Relaxed structures from a DFT study of an O vacancy near the interface of amorphous HfO2 on amorphous InGaZnO4

They can include metastable forms and reference structures, such as a clean host or a free molecule. Learned potentials proposed many of the starting structures, and made any amorphous part.

A reaction's end (Ga20HHf40In20O159Zn20, charge +1), relaxed in r2SCAN:
260
Lattice="11 0 0 0 11 0 0 0 26.3517" pbc="T T T"
Zn 6.342 4.964 0.104
O 6.066 8.367 0.129
H 8.358 3.898 0.205
In 1.707 9.313 0.277
O 4.4 5.602 0.419
O 5.144 0.087 0.477
In 9.274 1.617 0.558
O 3.437 8.23 0.619
Ga 0.684 4.261 0.765
O 10.213 5.524 0.837
Zn 5.143 2.003 1.036
O 0.165 7.942 1.166
O 7.746 9.99 1.351
Zn 6.928 7.446 1.625
O 7.142 5.413 1.775
In 4.795 9.553 1.81
O 1.788 5.422 1.897
In 9.701 9.507 1.936
O 0.73 10.291 1.877
In 1.829 1.059 1.971
O 0.841 2.923 2.111
Zn 7.252 0.614 2.215
O 3.615 2.155 2.229
In 3.645 6.556 2.189
O 6.609 2.423 2.25
Ga 8.963 5.572 2.345
O 8.705 7.524 2.351
Ga 0.711 6.819 2.54
O 9.238 0.837 2.784
O 5.333 7.751 2.79
O 3.198 10.457 2.834
Zn 2.829 3.786 2.887
O 9.187 3.819 2.913
Zn 6.187 4.134 3.037
O 2.065 7.874 3.111
O 4.455 4.855 3.44
O 5.85 10.834 3.423
Ga 1.637 9.631 3.632
Zn 4.215 0.934 3.733
O 10.482 6.054 3.674
Zn 8.242 2.437 3.89
In 0.053 3.903 3.89
O 10.372 9.271 3.978
O 1.238 0.595 4.133
O 1.955 4.088 4.616
O 7.67 6.032 4.563
In 9.131 7.633 4.6
In 10.198 0.364 4.668
In 5.786 7.209 4.781
Ga 6.822 10.402 4.911
O 6.751 3.287 4.97
O 3.684 6.822 4.973
O 7.288 8.677 5.012
O 8.155 0.69 5.3
O 10.239 2.591 5.272
O 3.727 1.762 5.397
O 2.095 9.433 5.476
In 3.649 4.801 5.56
Ga 7.273 4.807 5.883
In 2.03 0.629 6.135
Zn 5.419 2.168 6.085
Ga 3.015 8.001 6.166
O 5.644 5.584 6.32
O 5.929 0.105 6.366
O 9.919 7.539 6.543
O 10.978 10.733 6.545
O 4.778 8.457 6.745
Zn 0.411 8.798 6.83
Ga 10.643 3.053 7.006
Ga 7.74 0.995 7.141
O 8.347 4.882 7.383
O 1.836 7.433 7.439
O 0.075 4.774 7.464
Ga 4.869 10.126 7.515
O 3.289 4.487 7.59
Ga 9.757 6.1 7.625
O 1.008 1.917 7.654
O 6.47 2.282 7.698
Zn 5.574 6.932 7.741
O 3.14 10.724 7.744
O 9.197 2.169 7.822
Zn 1.751 5.602 8.112
O 8.457 10.597 8.102
In 10.401 0.393 8.486
O 7.218 7.246 8.697
In 7.799 3.485 8.939
O 0.595 9.543 8.872
O 5.757 10.411 9.075
Zn 2.039 2.26 9.201
Ga 4.205 4.52 9.273
O 4.522 6.426 9.269
In 7.569 9.171 9.272
Ga 2.377 9.986 9.291
O 10.261 6.682 9.358
Zn 5.505 1.39 9.456
O 3.946 2.661 9.567
O 6.102 4.465 10.025
O 3.662 8.89 9.992
O 2.409 5.385 10.121
Ga 10.899 8.336 10.102
O 2.175 0.454 10.327
O 7.184 1.954 10.275
O 10.096 0.941 10.451
Ga 3.163 7.133 10.544
O 9.034 3.971 10.587
In 6.336 6.58 10.566
O 9.274 9.042 10.622
Ga 9.64 5.692 10.8
O 1.345 2.74 10.975
O 1.411 7.908 11.079
O 6.495 8.758 11.102
Ga 4.931 9.838 11.099
O 5.093 0.664 11.337
In 8.297 0.628 11.364
Zn 0.66 0.607 11.585
In 3.415 1.82 11.599
Ga 1.719 4.398 11.646
O 8.185 6.425 11.633
Zn 6.754 3.315 11.709
O 0.015 5.206 11.911
O 4.552 6.737 11.887
O 3.511 3.901 12.142
In 9.874 3.205 12.424
In 8.58 8.437 12.565
O 0.285 9.946 12.573
O 4.22 9.399 12.768
O 7.934 2.155 12.888
Ga 4.471 5.214 12.886
Ga 1.068 8.327 12.963
O 8.091 10.495 13.046
O 6.193 4.513 13.144
O 10.784 1.551 13.22
O 2.661 0.994 13.344
O 10.4 7.476 13.343
O 2.023 6.689 13.443
Zn 5.512 8.225 13.451
O 1.202 3.913 13.59
Zn 7.765 5.778 13.688
O 7.21 7.609 13.845
O 9.398 4.587 13.967
Zn 10.262 10.709 13.953
Hf 0.232 5.716 14.108
Zn 3.303 10.303 14.158
Hf 1.442 2.118 14.455
Hf 7.439 0.971 14.626
O 4.262 5.506 14.714
O 1.856 8.852 14.739
O 5.672 2.255 15.062
Hf 2.996 7.121 15.255
O 4.707 8.214 15.294
Hf 5.679 4.232 15.386
O 8.983 10.883 15.41
O 0.679 0.311 15.532
O 8.452 2.358 15.722
O 7.346 5.209 15.655
O 6.102 10.842 15.725
O 2.9 2.614 15.835
O 1.655 5.642 15.822
O 0.118 2.792 15.924
O 10.205 6.03 15.886
O 3.379 10.716 16.068
Hf 9.194 4.279 16.16
Hf 4.533 1.267 16.515
Hf 10.022 1.166 16.578
Hf 5.819 9.051 16.743
Hf 1.311 9.726 16.691
O 7.511 8.096 16.893
O 2.401 7.847 17.126
O 10.804 8.274 17.11
O 5.394 4.276 17.326
Hf 1.769 3.359 17.449
Hf 0.602 6.418 17.415
O 10.886 4.346 17.62
O 8.309 4.633 17.923
O 5.08 7.41 17.882
O 10.447 10.612 17.851
O 5.855 1.477 18.046
Hf 6.73 6.109 18.115
Hf 9.035 8.784 18.099
O 9.33 2.011 18.31
O 3.468 2.276 18.253
O 2.233 10.257 18.345
O 2.117 5.141 18.531
O 5.096 9.927 18.52
O 1.02 1.981 18.63
O 7.954 10.427 18.592
Hf 3.537 8.499 18.979
Hf 5.213 3.227 19.147
O 8.107 7.197 19.146
Hf 9.818 3.824 19.268
O 10.598 6.103 19.29
Hf 9.615 0.469 19.634
Hf 2.537 0.85 19.64
Hf 6.284 0.254 19.74
O 5.813 5.31 19.673
O 1.661 7.76 19.672
O 9.972 8.829 19.954
O 6.823 2.524 20.195
Hf 1.395 5.748 20.346
O 4.535 1.275 20.37
O 8.582 4.822 20.456
O 0.446 0.182 20.59
O 4.258 7.606 20.619
O 2.967 9.937 20.611
O 0.423 4.02 20.696
O 9.59 2.281 20.819
O 4.108 3.84 20.751
Hf 9.275 6.723 20.828
O 8.094 0.17 20.954
Hf 0.782 9.121 21
O 2.235 1.97 21.368
O 5.978 9.905 21.437
Hf 4.665 5.726 21.541
Hf 7.631 3.551 21.721
O 0.167 6.992 21.741
Hf 0.344 2.235 21.85
O 7.917 7.789 21.851
O 2.554 5.933 21.964
Hf 4.171 9.233 22.22
Hf 4.058 2.339 22.276
O 6.494 5.164 22.256
Hf 7.897 9.742 22.365
O 10.091 9.481 22.494
O 2.059 8.701 22.597
O 6.108 2.463 22.849
O 8.96 5.497 22.777
O 4.07 0.254 22.862
O 4.989 7.361 23.036
O 4.098 4.27 23.186
O 0.538 0.798 23.411
O 8.586 2.907 23.43
Hf 1.526 6.957 23.408
O 0.345 3.376 23.505
Hf 7.261 6.654 23.503
O 7.082 8.694 24.053
O 8.509 10.904 24.058
O 3.185 2.136 24.294
Hf 9.707 4.463 24.345
Hf 10.425 10.28 24.306
O 4.018 9.297 24.486
Hf 7.013 2.212 24.58
O 0.136 5.969 24.584
O 6.18 0.419 24.692
O 2.945 6.31 24.71
O 5.895 5.9 24.84
Hf 4.101 0.262 24.893
O 0.65 8.56 24.897
Hf 1.12 1.998 24.994
Hf 3.775 4.339 25.119
O 8.556 6.401 25.101
Hf 4.584 7.439 25.23
O 5.44 3.081 25.715
O 8.005 3.904 25.657
Hf 7.283 9.893 25.673
O 9.276 9.118 25.808
O 10.875 0.572 25.886
O 10.582 3.182 25.935
Hf 10.18 7.229 25.866
O 2.074 3.684 25.979
O 2.394 0.372 26.113

A reaction's end (Ga20HHf40In20O159Zn20, charge +1), relaxed in r2SCAN:
260
Lattice="11 0 0 0 11 0 0 0 26.3517" pbc="T T T"
O 6.122 8.4 0.176
In 1.705 9.355 0.222
O 5.24 0.017 0.444
O 4.424 5.68 0.416
O 3.433 8.262 0.625
Ga 0.814 4.327 0.706
H 8.485 0.304 0.787
Zn 5.159 1.972 0.925
In 9.181 2.412 0.929
O 10.302 5.605 0.863
O 0.169 7.982 1.106
O 8.014 10.482 1.167
Zn 6.854 7.31 1.59
O 7.194 5.385 1.691
In 4.763 9.565 1.814
In 1.821 1.086 1.941
O 1.817 5.432 1.92
In 9.772 9.481 1.902
O 0.757 10.3 1.896
O 6.605 2.505 2.083
O 0.839 2.949 2.065
O 3.649 2.136 2.196
In 3.646 6.566 2.18
Ga 8.99 5.608 2.275
O 8.647 7.612 2.301
Zn 7.272 0.789 2.518
Ga 0.693 6.835 2.475
O 9.225 3.795 2.77
O 5.326 7.766 2.791
Zn 2.919 3.772 2.882
O 3.217 10.484 2.866
O 9.164 0.988 3.048
Zn 6.213 4.131 2.979
O 2.038 7.877 3.102
O 4.508 4.874 3.456
O 5.892 10.821 3.469
O 10.447 6.069 3.623
Ga 1.665 9.644 3.627
Zn 4.229 0.958 3.73
In 0.107 3.938 3.836
O 10.333 9.259 3.963
O 1.218 0.615 4.152
Zn 8.44 2.53 4.172
O 7.663 6.008 4.512
O 1.993 4.07 4.583
In 9.1 7.629 4.588
In 10.192 0.293 4.735
In 5.759 7.188 4.771
O 6.803 3.274 4.968
O 3.661 6.814 4.98
Ga 6.819 10.375 5.007
O 7.258 8.64 5.061
O 10.19 2.735 5.272
O 3.742 1.803 5.388
O 8.173 0.602 5.473
O 2.1 9.447 5.469
In 3.657 4.791 5.569
Ga 7.276 4.82 5.876
In 2.045 0.647 6.131
Zn 5.441 2.15 6.094
Ga 3 8.005 6.167
O 5.649 5.586 6.318
O 5.871 0.1 6.404
O 9.902 7.547 6.532
O 10.994 10.729 6.591
O 4.755 8.447 6.767
Zn 0.398 8.793 6.868
Ga 10.625 3.105 7.028
Ga 7.733 0.986 7.248
O 8.346 4.891 7.376
O 1.822 7.454 7.449
O 0.067 4.814 7.5
O 1.003 1.955 7.627
O 3.28 4.508 7.596
Ga 9.736 6.131 7.645
Ga 4.833 10.108 7.554
O 6.461 2.292 7.717
Zn 5.573 6.933 7.749
O 9.205 2.189 7.847
O 3.112 10.729 7.755
Zn 1.747 5.627 8.132
O 8.461 10.628 8.24
In 10.422 0.426 8.521
O 7.222 7.23 8.706
O 0.57 9.549 8.902
In 7.787 3.509 8.951
O 5.745 10.406 9.099
Zn 2.026 2.277 9.191
Ga 4.192 4.527 9.282
O 4.522 6.431 9.279
In 7.557 9.147 9.31
Ga 2.352 9.987 9.303
O 10.236 6.717 9.375
Zn 5.494 1.397 9.469
O 3.934 2.667 9.559
O 6.09 4.462 10.034
O 3.649 8.895 9.985
O 2.405 5.398 10.125
Ga 10.881 8.357 10.146
O 2.156 0.469 10.317
O 7.184 1.953 10.268
O 10.11 0.98 10.479
O 9.036 3.987 10.577
In 6.327 6.568 10.584
Ga 3.159 7.141 10.555
O 9.255 9.056 10.665
Ga 9.633 5.706 10.811
O 1.339 2.757 10.963
O 1.408 7.912 11.09
O 6.465 8.738 11.114
Ga 4.92 9.846 11.095
In 8.3 0.615 11.346
O 5.079 0.674 11.343
Zn 0.67 0.609 11.608
In 3.399 1.831 11.591
Ga 1.711 4.409 11.648
O 8.176 6.429 11.648
Zn 6.735 3.294 11.717
O 0.011 5.214 11.912
O 4.541 6.737 11.898
O 3.506 3.906 12.131
In 9.864 3.195 12.407
In 8.569 8.435 12.601
O 0.273 9.932 12.561
O 4.2 9.397 12.755
O 7.927 2.146 12.871
Ga 4.46 5.211 12.893
Ga 1.065 8.317 12.974
O 8.037 10.49 13.025
O 6.184 4.51 13.139
O 10.768 1.548 13.223
O 2.626 0.983 13.317
O 2.019 6.672 13.439
O 10.393 7.472 13.353
Zn 5.495 8.221 13.439
O 1.196 3.906 13.581
Zn 7.759 5.771 13.697
O 7.189 7.6 13.861
O 9.393 4.576 13.958
Zn 10.27 10.698 13.951
Hf 0.224 5.705 14.109
Zn 3.282 10.298 14.141
Hf 1.431 2.114 14.451
Hf 7.417 0.95 14.598
O 4.257 5.491 14.719
O 1.846 8.837 14.73
O 5.653 2.236 15.034
Hf 2.992 7.109 15.254
O 4.698 8.204 15.285
Hf 5.677 4.211 15.376
O 8.962 10.856 15.377
O 0.669 0.299 15.506
O 8.434 2.342 15.687
O 7.343 5.19 15.657
O 6.081 10.819 15.701
O 2.89 2.606 15.821
O 1.652 5.629 15.817
O 0.099 2.78 15.913
O 10.196 6.013 15.882
O 3.345 10.71 16.043
Hf 9.193 4.253 16.153
Hf 10 1.146 16.54
Hf 4.518 1.245 16.488
Hf 5.834 9.023 16.727
Hf 1.309 9.725 16.687
O 7.524 8.063 16.883
O 2.402 7.84 17.12
O 10.803 8.26 17.099
O 5.378 4.256 17.311
Hf 1.772 3.354 17.444
Hf 0.599 6.41 17.409
O 10.899 4.344 17.604
O 10.465 10.6 17.814
O 8.318 4.609 17.918
O 5.092 7.386 17.871
O 5.834 1.453 18.009
Hf 6.746 6.085 18.106
Hf 9.038 8.759 18.095
O 3.455 2.258 18.236
O 9.33 1.995 18.256
O 2.243 10.255 18.332
O 2.125 5.133 18.53
O 5.101 9.905 18.49
O 1.012 2 18.647
O 7.959 10.408 18.555
Hf 3.548 8.488 18.968
Hf 5.193 3.204 19.117
O 8.116 7.178 19.141
Hf 9.851 3.798 19.247
O 10.61 6.112 19.282
Hf 9.645 0.449 19.598
Hf 2.532 0.839 19.641
Hf 6.29 0.241 19.704
O 5.84 5.269 19.665
O 1.669 7.765 19.665
O 9.973 8.85 19.956
O 6.831 2.489 20.109
O 4.536 1.264 20.349
Hf 1.4 5.751 20.34
O 8.631 4.811 20.45
O 0.476 0.155 20.565
O 4.263 7.58 20.611
O 2.983 9.916 20.597
O 9.649 2.237 20.715
O 4.118 3.823 20.744
O 0.42 4.038 20.706
Hf 9.283 6.724 20.839
O 8.099 0.175 20.912
Hf 0.805 9.111 20.997
O 2.236 1.968 21.366
O 5.979 9.901 21.395
Hf 4.663 5.705 21.54
Hf 7.592 3.548 21.615
O 0.175 7.029 21.729
Hf 0.338 2.235 21.845
O 7.893 7.804 21.813
O 2.552 5.924 21.966
O 6.504 5.158 22.238
Hf 4.19 9.207 22.21
Hf 4.063 2.322 22.269
Hf 7.915 9.75 22.318
O 10.016 9.546 22.529
O 2.08 8.694 22.596
O 4.063 0.219 22.831
O 6.157 2.432 22.78
O 8.965 5.596 22.774
O 5.032 7.33 23.037
O 8.73 2.856 23.157
O 4.13 4.254 23.181
O 0.529 0.81 23.389
Hf 1.529 6.955 23.412
O 0.384 3.385 23.493
Hf 7.243 6.648 23.48
O 7.091 8.721 23.999
O 8.45 0.106 24.105
O 3.186 2.095 24.253
Hf 9.684 4.418 24.282
Hf 7.235 2.086 24.388
Hf 10.38 10.367 24.364
O 4.056 9.271 24.491
O 6.129 0.405 24.635
O 0.101 5.995 24.556
O 2.956 6.328 24.697
Hf 4.098 0.255 24.858
O 5.897 5.855 24.856
O 0.612 8.609 24.876
Hf 1.129 2.016 24.983
Hf 3.922 4.32 25.138
O 8.495 6.345 25.148
Hf 4.575 7.391 25.271
O 8.09 3.675 25.424
O 5.501 3.032 25.641
Hf 7.159 9.892 25.587
Hf 10.137 7.24 25.815
O 9.192 9.117 25.756
O 10.922 0.613 25.863
O 10.68 3.314 25.91
O 2.206 3.666 25.994
O 2.453 0.379 26.162
Zn 6.706 4.784 26.267

A reaction's end (Ga20HHf40In20O159Zn20, charge +1), relaxed in r2SCAN:
260
Lattice="11 0 0 0 11 0 0 0 26.3517" pbc="T T T"
Zn 6.585 4.967 0.008
O 5.384 0.004 0.135
O 6.096 8.338 0.173
O 4.58 4.862 0.492
O 3.606 8.035 0.541
In 1.807 8.971 0.655
Ga 0.74 4.298 0.777
Zn 5.195 2.031 0.939
O 10.22 5.463 0.855
In 8.917 2.595 1.077
O 0.12 7.814 1.25
O 7.662 9.925 1.514
Zn 6.978 7.434 1.683
In 4.936 9.541 1.717
O 0.644 10.352 1.657
In 1.817 1.065 1.841
O 7.205 5.416 1.772
In 9.698 9.499 1.847
O 6.827 2.451 1.885
O 1.899 5.457 1.87
In 3.883 6.307 1.98
O 3.696 2.085 2.141
O 0.92 2.964 2.113
Zn 7.312 0.6 2.363
Ga 8.993 5.62 2.416
O 8.752 7.527 2.381
Ga 0.825 6.784 2.643
O 3.2 10.428 2.56
O 9.198 1.06 2.777
O 9.219 3.795 2.849
O 5.329 7.697 2.752
Zn 2.958 3.696 2.91
O 2.111 8.024 2.9
Zn 6.291 4.057 2.972
O 4.569 4.794 3.436
O 5.812 10.851 3.408
Ga 1.697 9.674 3.647
Zn 4.135 0.864 3.686
O 10.555 6.01 3.712
In 0.149 3.898 3.908
O 10.401 9.292 3.904
O 1.276 0.557 4.035
Zn 8.438 2.452 4.205
O 7.76 5.999 4.499
In 10.232 0.312 4.63
O 2.051 4.024 4.599
In 9.139 7.678 4.614
In 5.756 7.175 4.746
O 6.794 3.271 4.895
Ga 6.794 10.377 4.914
O 3.634 6.781 4.961
O 7.26 8.652 4.964
O 8.19 0.617 5.313
O 10.239 2.606 5.256
O 3.722 1.691 5.354
O 2.224 9.463 5.43
In 3.713 4.768 5.585
Ga 7.311 4.808 5.836
In 2.047 0.622 6.149
Zn 5.394 2.159 6.073
Ga 3.036 7.985 6.171
O 5.697 5.603 6.288
O 5.937 0.091 6.374
O 0.029 10.721 6.521
O 9.916 7.568 6.551
O 4.796 8.436 6.746
Zn 0.412 8.798 6.897
Ga 10.636 3.073 7.027
Ga 7.726 0.96 7.156
O 0.085 4.8 7.435
O 8.36 4.874 7.359
O 1.837 7.466 7.448
Ga 4.872 10.104 7.529
O 3.297 4.505 7.618
Ga 9.748 6.114 7.624
O 0.997 1.926 7.662
O 6.465 2.281 7.672
Zn 5.618 6.926 7.743
O 9.191 2.166 7.804
O 3.152 10.722 7.767
Zn 1.758 5.62 8.107
O 8.487 10.58 8.104
In 10.411 0.411 8.49
O 7.258 7.234 8.714
In 7.787 3.494 8.922
O 0.595 9.56 8.895
O 5.776 10.405 9.082
Zn 2.037 2.27 9.211
Ga 4.208 4.527 9.293
O 4.545 6.44 9.277
In 7.592 9.166 9.289
Ga 2.383 9.996 9.31
Zn 5.501 1.391 9.448
O 10.28 6.688 9.36
O 3.943 2.66 9.582
O 3.674 8.898 10.001
O 6.098 4.467 10.051
O 2.424 5.402 10.14
Ga 10.909 8.337 10.12
O 7.182 1.964 10.261
O 2.178 0.461 10.351
O 10.08 0.962 10.466
O 9.032 3.982 10.576
In 6.351 6.581 10.572
Ga 3.179 7.145 10.55
O 9.289 9.043 10.653
Ga 9.646 5.699 10.796
O 1.334 2.747 10.989
O 1.424 7.924 11.101
O 6.508 8.761 11.129
Ga 4.945 9.848 11.098
O 5.118 0.67 11.348
In 8.264 0.614 11.353
Zn 0.644 0.609 11.582
In 3.426 1.814 11.605
Ga 1.728 4.404 11.647
Zn 6.753 3.318 11.701
O 8.197 6.426 11.655
O 0.017 5.211 11.919
O 4.566 6.748 11.907
O 3.522 3.898 12.145
In 9.872 3.202 12.393
In 8.582 8.443 12.581
O 0.307 9.972 12.615
O 4.214 9.406 12.763
O 7.928 2.16 12.891
Ga 4.483 5.21 12.878
Ga 1.071 8.342 12.975
O 8.144 10.515 13.083
O 10.78 1.567 13.241
O 6.212 4.524 13.159
O 2.686 1.01 13.372
O 10.409 7.483 13.361
Zn 5.507 8.207 13.411
O 2.024 6.699 13.467
O 1.227 3.932 13.595
Zn 7.79 5.796 13.677
O 7.209 7.623 13.867
O 9.41 4.585 13.977
Zn 10.221 10.73 13.95
Hf 0.239 5.719 14.104
Zn 3.305 10.303 14.157
Hf 1.433 2.129 14.439
Hf 7.463 1.005 14.634
O 4.274 5.511 14.711
O 1.861 8.857 14.76
O 5.69 2.282 15.056
Hf 3.006 7.109 15.256
O 4.706 8.227 15.276
Hf 5.715 4.259 15.359
O 8.991 10.918 15.459
O 0.685 0.338 15.572
O 8.467 2.389 15.746
O 7.37 5.253 15.673
O 6.094 10.866 15.697
O 2.904 2.634 15.815
O 0.126 2.834 15.927
O 1.679 5.617 15.861
O 10.232 6.052 15.894
O 3.374 10.723 16.084
Hf 9.213 4.303 16.157
Hf 4.52 1.297 16.476
Hf 10.042 1.195 16.623
Hf 5.833 9.078 16.69
Hf 1.321 9.739 16.677
O 7.534 8.129 16.889
O 2.416 7.846 17.122
O 10.812 8.299 17.143
O 5.407 4.33 17.305
Hf 1.77 3.408 17.404
Hf 0.61 6.436 17.432
O 10.874 4.369 17.652
O 5.098 7.432 17.84
O 8.316 4.66 17.934
O 10.405 10.625 17.899
O 5.841 1.511 18.007
Hf 6.761 6.134 18.082
Hf 9.031 8.827 18.099
O 3.468 2.329 18.222
O 9.315 2.018 18.35
O 2.202 10.232 18.379
O 1.03 1.97 18.538
O 5.073 9.949 18.476
O 2.103 5.164 18.556
O 7.913 10.444 18.596
Hf 3.58 8.485 18.907
Hf 5.215 3.292 19.101
O 8.116 7.249 19.158
Hf 9.783 3.84 19.28
O 10.598 6.154 19.32
Hf 2.523 0.914 19.572
O 5.844 5.353 19.646
O 1.672 7.751 19.614
Hf 6.238 0.298 19.68
Hf 9.539 0.463 19.689
O 9.941 8.93 20.037
O 6.829 2.595 20.126
O 4.521 1.317 20.327
Hf 1.371 5.747 20.366
O 8.592 4.874 20.481
O 4.212 7.597 20.545
O 0.394 0.21 20.602
O 4.068 3.934 20.674
O 0.411 4.023 20.698
O 2.888 9.948 20.658
O 9.568 2.281 20.834
Hf 9.247 6.782 20.845
Hf 0.855 9.113 20.835
O 7.965 0.172 20.981
O 2.239 2.054 21.246
O 5.818 9.901 21.367
Hf 4.652 5.785 21.498
Hf 7.588 3.584 21.706
O 0.139 7.096 21.746
Hf 0.354 2.215 21.812
O 7.907 7.839 21.932
O 2.512 6.037 21.997
Hf 4.052 2.449 22.214
O 6.481 5.25 22.232
Hf 4.094 9.38 22.23
Hf 7.606 9.808 22.457
O 6.104 2.488 22.754
O 8.94 5.474 22.835
O 1.662 8.942 22.753
O 4.12 0.396 22.887
O 9.611 9.854 22.947
O 4.834 7.487 22.962
O 4.155 4.358 23.11
O 0.886 0.775 23.274
O 8.578 2.863 23.362
O 0.19 3.303 23.512
Hf 7.317 6.615 23.535
Hf 1.494 6.966 23.503
O 7.028 0.076 24.04
O 3.022 2.316 24.117
Hf 0.08 10.133 24.123
O 6.977 8.582 24.175
Hf 9.569 4.38 24.443
O 3.991 9.47 24.45
Hf 7.088 2.068 24.493
O 0.091 5.927 24.556
O 3.014 6.333 24.761
Hf 4.019 0.522 24.9
Hf 1.019 2.042 24.947
O 5.856 5.963 24.851
Hf 3.745 4.292 25.05
Hf 4.674 7.625 25.05
O 0.782 8.39 25.093
O 8.523 6.236 25.201
O 5.217 2.421 25.367
O 10.678 0.513 25.472
O 7.889 3.644 25.68
H 9.3 0.749 25.752
Hf 7.333 9.857 25.789
O 1.977 3.749 25.872
Hf 10.161 7.163 25.924
O 9.232 9.024 25.888
O 2.336 0.582 26.008
O 8.303 0.961 26.039
O 10.505 3.128 26.047
